Relaxed structures from a DFT study of Al(CH3CH(CH2)CH3)3 adsorbed on Al-terminated Al3Ta(110)

They can include metastable forms and reference structures, such as a clean host or a free molecule. Learned potentials proposed many of the starting structures, and made any amorphous part.

A slab (Al89C12H27Ta24), relaxed in rev-vdW-DF2 with the first 64 atoms held:
152
Lattice="13.8361 0 0 -3.2695 13.4442 0 0 0 27.5" pbc="T T F"
Al 2.39 0.84 6
Al 9.308 0.84 6
Al 0.252 2.521 6
Al 7.17 2.521 6
Al 5.032 4.201 6
Al 11.95 4.201 6
Al 2.893 5.882 6
Al 9.811 5.882 6
Al 0.755 7.562 6
Al 7.673 7.562 6
Al -1.383 9.243 6
Al 5.535 9.243 6
Al 3.397 10.923 6
Al 10.315 10.923 6
Al 1.259 12.604 6
Al 8.177 12.604 6
Al 0 0 7.36
Ta 6.918 0 7.36
Al 4.78 1.681 7.36
Ta 11.698 1.681 7.36
Ta 2.642 3.361 7.36
Al 9.56 3.361 7.36
Al 0.503 5.042 7.36
Ta 7.421 5.042 7.36
Ta -1.635 6.722 7.36
Al 5.283 6.722 7.36
Ta 3.145 8.403 7.36
Al 10.063 8.403 7.36
Al 1.007 10.083 7.36
Ta 7.925 10.083 7.36
Ta -1.131 11.764 7.36
Al 5.787 11.764 7.36
Al 2.39 0.84 8.72
Al 9.308 0.84 8.72
Al 0.252 2.521 8.72
Al 7.17 2.521 8.72
Al 5.032 4.201 8.72
Al 11.95 4.201 8.72
Al 2.893 5.882 8.72
Al 9.811 5.882 8.72
Al 0.755 7.562 8.72
Al 7.673 7.562 8.72
Al -1.383 9.243 8.72
Al 5.535 9.243 8.72
Al 3.397 10.923 8.72
Al 10.315 10.923 8.72
Al 1.259 12.604 8.72
Al 8.177 12.604 8.72
Ta 0 0 10.079
Al 6.918 0 10.079
Ta 4.78 1.681 10.079
Al 11.698 1.681 10.079
Al 2.642 3.361 10.079
Ta 9.56 3.361 10.079
Ta 0.503 5.042 10.079
Al 7.421 5.042 10.079
Al -1.635 6.722 10.079
Ta 5.283 6.722 10.079
Al 3.145 8.403 10.079
Ta 10.063 8.403 10.079
Ta 1.007 10.083 10.079
Al 7.925 10.083 10.079
Al -1.131 11.764 10.079
Ta 5.787 11.764 10.079
Al 2.386 0.839 11.405
Al 9.314 0.841 11.377
Al 0.248 2.515 11.397
Al 7.171 2.522 11.408
Al 5.031 4.201 11.414
Al 11.947 4.198 11.408
Al 2.892 5.882 11.415
Al 9.81 5.882 11.415
Al 0.756 7.563 11.416
Al 7.675 7.561 11.412
Al -1.383 9.242 11.412
Al 5.537 9.245 11.415
Al 3.397 10.922 11.416
Al 10.311 10.921 11.399
Al 1.258 12.605 11.412
Al 8.178 12.607 11.455
Ta 6.919 0.004 12.789
Ta 11.687 1.671 12.842
Ta 2.635 3.354 12.793
Ta 7.417 5.046 12.789
Ta -1.634 6.718 12.796
Ta 3.147 8.403 12.795
Ta 7.937 10.078 12.779
Ta -1.131 11.761 12.791
Al 4.78 1.68 13
Al 9.553 3.38 12.971
Al 0.501 5.04 13.015
Al 5.282 6.725 13.008
Al 10.065 8.391 12.997
Al 1.012 10.085 13.005
Al 5.807 11.774 12.997
Al 10.55 13.423 13.011
Al 2.405 0.832 14.029
Al 9.271 0.878 13.968
Al 0.259 2.514 14.026
Al 7.149 2.54 14.04
Al 11.934 4.199 14.036
Al 7.673 7.573 14.049
Al 10.324 10.896 14.02
Al 5.021 4.201 14.054
Al 2.891 5.878 14.053
Al 9.803 5.883 14.059
Al 0.759 7.561 14.055
Al -1.376 9.237 14.051
Al 5.542 9.25 14.055
Al 3.404 10.925 14.057
Al 1.265 12.602 14.055
Al 8.168 12.534 14.223
Al 11.59 1.176 15.908
H 7.218 11.615 15.916
H 0.267 0.668 16.014
H 9.591 2.895 16.138
H -0.085 2.388 16.297
C 7.626 12.54 16.386
C 13.48 1.349 16.631
H 10.338 11.868 16.746
H 6.686 13.042 16.686
C 10.279 2.392 16.846
H 9.385 10.357 16.812
H 8.189 0.53 16.96
H 7.49 2.14 17.202
H 10.984 3.195 17.153
C 9.63 11.284 17.358
H 2.214 0.836 17.516
C 8.109 1.36 17.68
C 8.359 12.075 17.663
H 1.877 2.561 17.789
H 7.102 10.329 18.01
C 0.146 1.268 18.085
C 1.654 1.543 18.149
C 9.467 1.944 18.081
H 8.644 12.97 18.244
H 10.152 10.995 18.284
H -0.013 0.237 18.45
C 7.412 11.246 18.54
H 7.557 0.989 18.558
H 10.025 1.155 18.626
H -0.526 3.261 18.648
H 8.704 3.923 18.554
H 6.502 11.813 18.791
C 13.221 2.221 19.008
H 12.151 1.975 19.054
C 9.251 3.108 19.056
H 2.037 1.454 19.178
H 10.21 3.517 19.409
H 7.898 10.946 19.481
H 8.666 2.798 19.936
H -0.214 2.187 20.033

A slab (Al89C12H27Ta24), relaxed in rev-vdW-DF2 with the first 64 atoms held:
152
Lattice="13.8361 0 0 -3.2695 13.4442 0 0 0 27.5" pbc="T T F"
Al 2.39 0.84 6
Al 9.308 0.84 6
Al 0.252 2.521 6
Al 7.17 2.521 6
Al 5.032 4.201 6
Al 11.95 4.201 6
Al 2.893 5.882 6
Al 9.811 5.882 6
Al 0.755 7.562 6
Al 7.673 7.562 6
Al -1.383 9.243 6
Al 5.535 9.243 6
Al 3.397 10.923 6
Al 10.315 10.923 6
Al 1.259 12.604 6
Al 8.177 12.604 6
Al 0 0 7.36
Ta 6.918 0 7.36
Al 4.78 1.681 7.36
Ta 11.698 1.681 7.36
Ta 2.642 3.361 7.36
Al 9.56 3.361 7.36
Al 0.503 5.042 7.36
Ta 7.421 5.042 7.36
Ta -1.635 6.722 7.36
Al 5.283 6.722 7.36
Ta 3.145 8.403 7.36
Al 10.063 8.403 7.36
Al 1.007 10.083 7.36
Ta 7.925 10.083 7.36
Ta -1.131 11.764 7.36
Al 5.787 11.764 7.36
Al 2.39 0.84 8.72
Al 9.308 0.84 8.72
Al 0.252 2.521 8.72
Al 7.17 2.521 8.72
Al 5.032 4.201 8.72
Al 11.95 4.201 8.72
Al 2.893 5.882 8.72
Al 9.811 5.882 8.72
Al 0.755 7.562 8.72
Al 7.673 7.562 8.72
Al -1.383 9.243 8.72
Al 5.535 9.243 8.72
Al 3.397 10.923 8.72
Al 10.315 10.923 8.72
Al 1.259 12.604 8.72
Al 8.177 12.604 8.72
Ta 0 0 10.079
Al 6.918 0 10.079
Ta 4.78 1.681 10.079
Al 11.698 1.681 10.079
Al 2.642 3.361 10.079
Ta 9.56 3.361 10.079
Ta 0.503 5.042 10.079
Al 7.421 5.042 10.079
Al -1.635 6.722 10.079
Ta 5.283 6.722 10.079
Al 3.145 8.403 10.079
Ta 10.063 8.403 10.079
Ta 1.007 10.083 10.079
Al 7.925 10.083 10.079
Al -1.131 11.764 10.079
Ta 5.787 11.764 10.079
Al 2.39 0.839 11.411
Al 9.305 0.838 11.413
Al 0.25 2.517 11.417
Al 7.168 2.522 11.413
Al 5.035 4.201 11.414
Al 11.949 4.2 11.415
Al 2.897 5.886 11.4
Al 9.812 5.883 11.414
Al 0.76 7.568 11.391
Al 7.673 7.563 11.408
Al -1.376 9.246 11.408
Al 5.528 9.242 11.376
Al 10.315 10.923 11.412
Al 1.264 12.605 11.391
Al 8.174 12.604 11.415
Al 3.397 10.922 11.502
Ta 6.899 0.013 12.764
Ta 11.692 1.675 12.795
Ta 2.637 3.358 12.787
Ta 7.429 5.039 12.788
Ta -1.628 6.728 12.794
Ta 3.163 8.394 12.848
Ta 7.921 10.077 12.791
Ta -1.129 11.768 12.789
Al 4.777 1.696 12.995
Al 9.56 3.357 13.009
Al 0.498 5.034 13.012
Al 5.303 6.703 12.956
Al 10.066 8.405 13.001
Al 1.047 10.119 13.043
Al 5.748 11.75 13
Al 10.56 13.441 13.004
Al 2.381 0.844 14.047
Al 9.291 0.831 14.05
Al 7.17 2.507 14.049
Al 2.903 5.837 14.007
Al 7.695 7.547 14.041
Al 0.736 7.568 14.015
Al 5.562 9.22 13.977
Al -1.396 9.26 14.031
Al 1.259 12.641 14.008
Al 0.244 2.519 14.06
Al 5.048 4.196 14.059
Al 11.952 4.2 14.057
Al 9.822 5.882 14.055
Al 10.308 10.925 14.054
Al 8.165 12.6 14.053
Al 3.426 11.024 14.4
Al 3.164 8.276 15.683
H 5.233 6.891 16.044
H 0.544 8.403 16.128
H 4.576 12.264 16.113
C 4.003 11.343 16.357
H 1.212 12.015 16.52
H 0.454 5.797 16.63
H 5.595 8.524 16.574
H 5.491 0.038 16.732
C 4.834 7.717 16.671
H 4.771 10.618 16.683
C 1.459 8.414 16.773
H 2.203 5.696 16.955
H 1.426 9.444 17.179
C 1.9 12.54 17.21
C 1.228 5.958 17.403
C 3.102 11.665 17.562
H 6.294 5.657 17.817
C 1.201 7.404 17.907
H -0.97 7.582 17.895
H 2.712 10.718 17.974
C 4.846 7.263 18.142
H 1.312 12.802 18.105
H 1.038 5.241 18.217
H 4.019 6.546 18.299
H 7.017 7.203 18.319
H 4.309 13.307 18.332
C 6.154 6.532 18.47
C -0.133 7.694 18.606
H 2.004 7.516 18.657
C 3.927 12.331 18.673
H 3.712 8.986 18.883
H 4.792 11.71 18.948
H -0.161 8.723 18.997
H 5.478 9.163 18.983
C 4.647 8.445 19.092
H -0.311 7.004 19.445
H 6.174 6.185 19.515
H 3.324 12.499 19.579
H 4.623 8.118 20.143

A slab (Al89C12H27Ta24), relaxed in rev-vdW-DF2 with the first 64 atoms held:
152
Lattice="13.8361 0 0 -3.2695 13.4442 0 0 0 27.5" pbc="T T F"
Al 2.39 0.84 6
Al 9.308 0.84 6
Al 0.252 2.521 6
Al 7.17 2.521 6
Al 5.032 4.201 6
Al 11.95 4.201 6
Al 2.893 5.882 6
Al 9.811 5.882 6
Al 0.755 7.562 6
Al 7.673 7.562 6
Al -1.383 9.243 6
Al 5.535 9.243 6
Al 3.397 10.923 6
Al 10.315 10.923 6
Al 1.259 12.604 6
Al 8.177 12.604 6
Al 0 0 7.36
Ta 6.918 0 7.36
Al 4.78 1.681 7.36
Ta 11.698 1.681 7.36
Ta 2.642 3.361 7.36
Al 9.56 3.361 7.36
Al 0.503 5.042 7.36
Ta 7.421 5.042 7.36
Ta -1.635 6.722 7.36
Al 5.283 6.722 7.36
Ta 3.145 8.403 7.36
Al 10.063 8.403 7.36
Al 1.007 10.083 7.36
Ta 7.925 10.083 7.36
Ta -1.131 11.764 7.36
Al 5.787 11.764 7.36
Al 2.39 0.84 8.72
Al 9.308 0.84 8.72
Al 0.252 2.521 8.72
Al 7.17 2.521 8.72
Al 5.032 4.201 8.72
Al 11.95 4.201 8.72
Al 2.893 5.882 8.72
Al 9.811 5.882 8.72
Al 0.755 7.562 8.72
Al 7.673 7.562 8.72
Al -1.383 9.243 8.72
Al 5.535 9.243 8.72
Al 3.397 10.923 8.72
Al 10.315 10.923 8.72
Al 1.259 12.604 8.72
Al 8.177 12.604 8.72
Ta 0 0 10.079
Al 6.918 0 10.079
Ta 4.78 1.681 10.079
Al 11.698 1.681 10.079
Al 2.642 3.361 10.079
Ta 9.56 3.361 10.079
Ta 0.503 5.042 10.079
Al 7.421 5.042 10.079
Al -1.635 6.722 10.079
Ta 5.283 6.722 10.079
Al 3.145 8.403 10.079
Ta 10.063 8.403 10.079
Ta 1.007 10.083 10.079
Al 7.925 10.083 10.079
Al -1.131 11.764 10.079
Ta 5.787 11.764 10.079
Al 2.39 0.839 11.41
Al 9.305 0.838 11.413
Al 0.25 2.517 11.417
Al 7.168 2.522 11.413
Al 5.035 4.201 11.414
Al 11.95 4.2 11.415
Al 2.896 5.886 11.4
Al 9.812 5.883 11.414
Al 0.76 7.568 11.392
Al 7.673 7.563 11.408
Al -1.376 9.246 11.407
Al 5.528 9.242 11.377
Al 10.315 10.923 11.412
Al 1.264 12.606 11.391
Al 8.174 12.604 11.415
Al 3.397 10.922 11.501
Ta 6.899 0.013 12.763
Ta 11.691 1.675 12.795
Ta 2.637 3.359 12.788
Ta 7.429 5.039 12.788
Ta -1.628 6.729 12.794
Ta 3.163 8.395 12.848
Ta 7.922 10.078 12.791
Ta -1.129 11.769 12.789
Al 4.777 1.697 12.995
Al 9.56 3.357 13.009
Al 0.498 5.035 13.012
Al 5.303 6.704 12.958
Al 10.066 8.405 13.001
Al 1.047 10.12 13.042
Al 5.748 11.75 12.999
Al 10.56 13.441 13.004
Al 2.38 0.844 14.047
Al 9.291 0.832 14.049
Al 7.17 2.507 14.049
Al 2.903 5.838 14.007
Al 7.696 7.547 14.042
Al 0.737 7.569 14.018
Al 5.563 9.221 13.978
Al -1.396 9.261 14.03
Al 1.258 12.642 14.007
Al 0.244 2.52 14.06
Al 5.049 4.197 14.06
Al 11.952 4.2 14.057
Al 9.823 5.883 14.055
Al 10.308 10.926 14.054
Al 8.165 12.6 14.053
Al 3.427 11.026 14.397
Al 3.156 8.279 15.682
H 5.232 6.9 16.061
H 0.53 8.432 16.124
H 4.569 12.278 16.104
C 3.998 11.357 16.352
H 1.202 12.01 16.51
H 0.445 5.8 16.595
H 5.583 8.539 16.584
H 5.467 0.045 16.716
C 4.824 7.729 16.678
H 4.767 10.636 16.684
C 1.446 8.419 16.768
H 2.189 5.694 16.953
H 1.43 9.445 17.187
C 1.884 12.546 17.198
C 1.205 5.957 17.382
C 3.094 11.684 17.554
H -0.998 7.578 17.848
H 6.303 5.7 17.859
C 1.172 7.4 17.892
H 2.711 10.736 17.973
H 1.294 12.805 18.091
H 0.998 5.238 18.191
C 4.824 7.286 18.152
H 4.006 6.557 18.304
H 4.288 13.341 18.31
H 6.992 7.263 18.36
C 6.139 6.578 18.504
C -0.172 7.689 18.571
H 1.963 7.508 18.655
C 3.914 12.364 18.66
H 3.653 8.993 18.87
H 4.785 11.752 18.94
H -0.206 8.718 18.962
H 5.414 9.202 18.987
C 4.595 8.47 19.093
H -0.361 6.998 19.408
H 6.151 6.24 19.552
H 3.309 12.535 19.564
H 4.566 8.151 20.146

A slab (Al89C12H27Ta24), relaxed in rev-vdW-DF2 with the first 64 atoms held:
152
Lattice="13.8361 0 0 -3.2695 13.4442 0 0 0 27.5" pbc="T T F"
Al 2.39 0.84 6
Al 9.308 0.84 6
Al 0.252 2.521 6
Al 7.17 2.521 6
Al 5.032 4.201 6
Al 11.95 4.201 6
Al 2.893 5.882 6
Al 9.811 5.882 6
Al 0.755 7.562 6
Al 7.673 7.562 6
Al -1.383 9.243 6
Al 5.535 9.243 6
Al 3.397 10.923 6
Al 10.315 10.923 6
Al 1.259 12.604 6
Al 8.177 12.604 6
Al 0 0 7.36
Ta 6.918 0 7.36
Al 4.78 1.681 7.36
Ta 11.698 1.681 7.36
Ta 2.642 3.361 7.36
Al 9.56 3.361 7.36
Al 0.503 5.042 7.36
Ta 7.421 5.042 7.36
Ta -1.635 6.722 7.36
Al 5.283 6.722 7.36
Ta 3.145 8.403 7.36
Al 10.063 8.403 7.36
Al 1.007 10.083 7.36
Ta 7.925 10.083 7.36
Ta -1.131 11.764 7.36
Al 5.787 11.764 7.36
Al 2.39 0.84 8.72
Al 9.308 0.84 8.72
Al 0.252 2.521 8.72
Al 7.17 2.521 8.72
Al 5.032 4.201 8.72
Al 11.95 4.201 8.72
Al 2.893 5.882 8.72
Al 9.811 5.882 8.72
Al 0.755 7.562 8.72
Al 7.673 7.562 8.72
Al -1.383 9.243 8.72
Al 5.535 9.243 8.72
Al 3.397 10.923 8.72
Al 10.315 10.923 8.72
Al 1.259 12.604 8.72
Al 8.177 12.604 8.72
Ta 0 0 10.079
Al 6.918 0 10.079
Ta 4.78 1.681 10.079
Al 11.698 1.681 10.079
Al 2.642 3.361 10.079
Ta 9.56 3.361 10.079
Ta 0.503 5.042 10.079
Al 7.421 5.042 10.079
Al -1.635 6.722 10.079
Ta 5.283 6.722 10.079
Al 3.145 8.403 10.079
Ta 10.063 8.403 10.079
Ta 1.007 10.083 10.079
Al 7.925 10.083 10.079
Al -1.131 11.764 10.079
Ta 5.787 11.764 10.079
Al 2.393 0.842 11.412
Al 9.307 0.841 11.408
Al 0.251 2.522 11.412
Al 7.168 2.528 11.383
Al 11.952 4.199 11.404
Al 2.893 5.876 11.394
Al 9.809 5.877 11.408
Al 0.756 7.562 11.41
Al 7.668 7.556 11.395
Al -1.38 9.245 11.416
Al 5.534 9.236 11.407
Al 3.398 10.924 11.413
Al 10.316 10.923 11.414
Al 1.258 12.606 11.415
Al 8.176 12.603 11.413
Al 5.033 4.201 11.495
Ta 6.92 0.004 12.793
Ta 11.705 1.674 12.781
Ta 2.625 3.372 12.764
Ta -1.635 6.723 12.79
Ta 3.142 8.402 12.787
Ta 7.921 10.076 12.794
Ta -1.128 11.769 12.794
Ta 7.429 5.024 12.859
Al 0.004 0 13.007
Al 4.786 1.716 12.996
Al 9.586 3.35 12.962
Al 0.492 5.042 12.993
Al 5.256 6.676 13.036
Al 10.069 8.408 13.015
Al 1.008 10.09 13.004
Al 5.784 11.761 13.003
Al 9.33 0.823 14.041
Al 2.394 0.855 14.048
Al 0.262 2.521 14.046
Al 7.212 2.498 13.991
Al 11.964 4.188 14.037
Al 2.854 5.883 14.011
Al 9.843 5.883 14.026
Al 0.748 7.571 14.048
Al 7.667 7.587 14.021
Al 5.514 9.249 14.032
Al -1.383 9.25 14.056
Al 3.392 10.928 14.056
Al 10.316 10.922 14.054
Al 1.259 12.614 14.054
Al 8.179 12.597 14.053
Al 4.924 4.139 14.358
Al 7.404 5.091 15.715
H 9.941 3.178 15.855
H 2.691 3.415 16.126
H 5.17 2.573 16.35
H 5.585 6.8 16.253
H 7.11 7.661 16.337
C 4.833 3.629 16.351
H 3.219 5.857 16.582
C 6.615 6.71 16.654
H 7.57 2.768 16.774
C 9.65 3.318 16.918
C 3.405 3.696 16.926
C 8.16 3.691 16.959
H 10.376 5.39 17.002
H 5.506 4.143 17.063
H 9.321 1.173 17.201
H 11.611 4.167 17.38
C 3.058 5.11 17.384
C 10.543 4.417 17.496
H 10.987 1.701 17.559
C 9.925 1.989 17.633
H 3.407 1.668 17.733
H 2.007 5.189 17.704
H 7.882 3.984 17.992
C 3.217 2.698 18.073
H 3.699 5.415 18.228
C 6.576 6.765 18.193
H 4.592 7.689 18.284
H 5.945 8.842 18.334
H 8.359 7.981 18.429
H 2.192 2.74 18.477
H 8.683 6.232 18.457
H 10.347 4.552 18.573
H 6.21 5.789 18.57
H 9.663 2.065 18.701
C 5.606 7.85 18.678
C 7.97 7.006 18.772
H 3.917 2.913 18.898
H 5.547 7.876 19.778
H 7.95 7.024 19.873
